Relaxed structures: Ir(111) on LaInO3(100) (orthorhombic perovskite structure)

The metal film is strained to fit the substrate, and the learned potential PET-MAD placed it. DFT then relaxed the substrate's upper half and the film's two nearest planes, with the rest of the film rigid.

The strained film alone (60 Ir atoms), relaxed in r2SCAN+rVV10:
60
Lattice="-8.2191 0 0 0 -11.4354 0 0 0 30.3995" pbc="T T F"
Ir -7.97 -9.393 18.242
Ir -5.228 -9.392 18.249
Ir -2.49 -9.393 18.242
Ir -6.716 -7.175 18.215
Ir -3.974 -7.177 18.212
Ir -1.237 -7.177 18.215
Ir -7.424 -2.553 18.234
Ir -4.675 -2.558 18.233
Ir -1.938 -2.558 18.235
Ir -6.338 -0.25 18.239
Ir -0.857 -0.253 18.242
Ir -3.604 -0.249 18.242
Ir -5.924 -4.768 18.263
Ir -3.184 -4.771 18.262
Ir -0.441 -4.773 18.263
Ir -7.717 -10.944 20.427
Ir -4.979 -10.945 20.428
Ir -2.237 -10.946 20.429
Ir -6.619 -8.654 20.433
Ir -3.878 -8.655 20.431
Ir -1.139 -8.655 20.433
Ir -5.489 -6.381 20.409
Ir -2.754 -6.381 20.413
Ir -0.011 -6.38 20.41
Ir -7.204 -4.073 20.448
Ir -4.465 -4.074 20.448
Ir -1.724 -4.073 20.449
Ir -6.087 -1.791 20.422
Ir -3.35 -1.79 20.423
Ir -0.609 -1.79 20.422
Ir -6.386 -10.19 22.607
Ir -3.646 -10.19 22.607
Ir -0.906 -10.19 22.607
Ir -8.03 -7.903 22.607
Ir -5.29 -7.903 22.607
Ir -2.55 -7.903 22.607
Ir -6.934 -5.616 22.607
Ir -4.194 -5.616 22.607
Ir -1.454 -5.616 22.607
Ir -5.838 -3.328 22.607
Ir -3.098 -3.328 22.607
Ir -0.359 -3.328 22.607
Ir -7.482 -1.041 22.607
Ir -4.742 -1.041 22.607
Ir -2.002 -1.041 22.607
Ir -7.847 -9.427 24.821
Ir -5.107 -9.427 24.821
Ir -2.368 -9.427 24.821
Ir -6.751 -7.14 24.821
Ir -4.011 -7.14 24.821
Ir -1.272 -7.14 24.821
Ir -5.655 -4.853 24.821
Ir -2.916 -4.853 24.821
Ir -0.176 -4.853 24.821
Ir -7.299 -2.566 24.821
Ir -4.559 -2.566 24.821
Ir -1.82 -2.566 24.821
Ir -6.203 -0.279 24.821
Ir -3.464 -0.279 24.821
Ir -0.724 -0.279 24.821

The substrate's slab alone (16 In, 16 La and 48 O atoms), relaxed in r2SCAN+rVV10:
80
Lattice="-8.2191 0 0 0 -11.4354 0 0 0 30.3995" pbc="T T F"
O -8.079 -9.486 5.5
O -4.254 -9.486 5.5
O -8.079 -3.768 5.5
O -4.254 -3.768 5.5
O -6.166 -6.365 6.036
O -6.166 -0.647 6.036
La -2.057 -8.707 6.146
La -2.057 -2.99 6.146
In -8.105 -11.347 6.436
In -4.227 -11.347 6.436
In -8.105 -5.63 6.436
In -4.227 -5.63 6.436
O -2.057 -11.037 6.503
La -6.167 -8.635 6.546
O -2.057 -5.319 6.503
La -6.167 -2.917 6.546
O -3.632 -7.405 7.493
O -0.48 -7.405 7.493
O -3.632 -1.688 7.493
O -0.48 -1.688 7.493
O -7.757 -10.372 8.28
O -4.57 -10.373 8.282
O -7.757 -4.654 8.28
O -4.57 -4.656 8.282
O -6.165 -7.901 9.017
La -2.056 -5.841 8.975
O -6.165 -2.184 9.017
La -2.056 -0.123 8.975
In -8.184 -8.552 9.303
In -4.146 -8.552 9.303
In -8.184 -2.834 9.303
In -4.146 -2.834 9.303
O -2.055 -9.176 9.425
O -2.055 -3.458 9.425
La -6.165 -11.344 9.75
La -6.165 -5.626 9.75
O -3.622 -6.837 10.513
O -0.487 -6.837 10.513
O -3.622 -1.119 10.513
O -0.487 -1.119 10.513
O -7.732 -9.695 11.127
O -4.597 -9.695 11.127
O -7.732 -3.978 11.127
O -4.597 -3.978 11.127
La -2.055 -8.485 11.889
La -2.055 -2.767 11.889
O -6.165 -6.317 12.215
O -6.165 -0.599 12.215
In -4.075 -11.411 12.337
In -0.036 -11.411 12.337
In -4.075 -5.693 12.337
In -0.036 -5.694 12.337
O -2.056 -10.761 12.623
O -2.056 -5.043 12.623
La -6.167 -8.701 12.666
La -6.167 -2.983 12.666
O -3.646 -7.513 13.36
O -0.459 -7.516 13.357
O -3.646 -1.795 13.36
O -0.459 -1.798 13.357
O -7.742 -10.264 14.145
O -4.59 -10.264 14.146
O -7.742 -4.546 14.145
O -4.59 -4.546 14.146
O -6.167 -8.179 15.138
La -2.059 -5.776 15.092
O -6.167 -2.461 15.138
La -2.059 -0.059 15.092
In -3.996 -8.488 15.204
In -0.119 -8.488 15.203
In -3.996 -2.771 15.204
In -0.119 -2.771 15.203
La -6.167 -5.849 15.493
La -6.167 -0.131 15.493
O -2.057 -9.224 15.603
O -2.057 -3.506 15.603
O -3.97 -6.627 16.14
O -0.145 -6.627 16.139
O -3.97 -0.909 16.14
O -0.145 -0.909 16.139

The strained film alone (60 Ir atoms), relaxed in r2SCAN+rVV10:
60
Lattice="-8.2191 0 0 0 -11.4354 0 0 0 30.3995" pbc="T T F"
Ir -5.508 -9.654 18.462
Ir -2.768 -9.654 18.462
Ir -0.028 -9.654 18.462
Ir -7.151 -7.367 18.462
Ir -4.412 -7.367 18.462
Ir -1.672 -7.367 18.462
Ir -6.056 -5.08 18.462
Ir -3.316 -5.08 18.462
Ir -0.576 -5.08 18.462
Ir -7.699 -2.793 18.462
Ir -4.96 -2.793 18.462
Ir -2.22 -2.793 18.462
Ir -6.603 -0.506 18.462
Ir -3.864 -0.506 18.462
Ir -1.124 -0.506 18.462
Ir -8.006 -11.192 20.65
Ir -5.266 -11.192 20.65
Ir -2.526 -11.192 20.65
Ir -6.91 -8.905 20.65
Ir -4.17 -8.905 20.65
Ir -1.43 -8.905 20.65
Ir -5.814 -6.618 20.65
Ir -3.074 -6.618 20.65
Ir -0.335 -6.618 20.65
Ir -7.458 -4.331 20.65
Ir -4.718 -4.331 20.65
Ir -1.978 -4.331 20.65
Ir -6.362 -2.044 20.65
Ir -3.622 -2.044 20.65
Ir -0.882 -2.044 20.65
Ir -6.684 -10.438 22.826
Ir -3.945 -10.438 22.826
Ir -1.205 -10.438 22.826
Ir -5.589 -8.151 22.826
Ir -2.849 -8.151 22.826
Ir -0.109 -8.151 22.826
Ir -7.232 -5.864 22.826
Ir -4.493 -5.864 22.826
Ir -1.753 -5.864 22.826
Ir -6.136 -3.576 22.826
Ir -3.397 -3.576 22.826
Ir -0.657 -3.576 22.826
Ir -7.78 -1.289 22.826
Ir -5.041 -1.289 22.826
Ir -2.301 -1.289 22.826
Ir -8.146 -9.675 25.039
Ir -5.406 -9.675 25.039
Ir -2.666 -9.675 25.039
Ir -7.05 -7.388 25.039
Ir -4.31 -7.388 25.039
Ir -1.57 -7.388 25.039
Ir -5.954 -5.101 25.039
Ir -3.214 -5.101 25.039
Ir -0.474 -5.101 25.039
Ir -7.598 -2.814 25.039
Ir -4.858 -2.814 25.039
Ir -2.118 -2.814 25.039
Ir -6.502 -0.527 25.039
Ir -3.762 -0.527 25.039
Ir -1.022 -0.527 25.039
